Relaxed surfaces of ZrSnPt (F-43m)

Miller indices refer to the conventional cell with roughly a = 6.3 Å. A slab's termination, or an adsorbate's site, needn't be the most stable one. Unless it was free, the lattice is the bulk crystal's, which may come from another functional.

A (100) slab with CO added as an adsorbate (COPt6Sn6Zr6), relaxed in RPBE with the first 11 atoms held:
20
Lattice="6.4503 0 0 0 6.4503 0 0 0 24.6755" pbc="T T F"
Pt 1.613 4.838 6.594
Sn 3.357 0.13 7.723
Sn 6.319 3.095 7.723
Zr 6.44 0.013 7.939
Zr 3.236 3.212 7.939
Pt 1.613 1.613 9.512
Pt 4.838 4.838 9.513
Zr 3.223 0 11.088
Sn 6.446 0 11.088
Zr 0.002 3.225 11.088
Sn 3.23 3.225 11.088
Pt 4.825 1.615 12.669
Pt 1.615 4.826 12.67
Zr 3.212 3.214 14.238
Zr 6.356 6.354 14.263
Sn 6.375 3.305 14.432
Sn 3.306 6.376 14.431
Pt 1.461 1.461 15.729
C 0.7 0.696 17.331
O 0.4 0.39 18.411
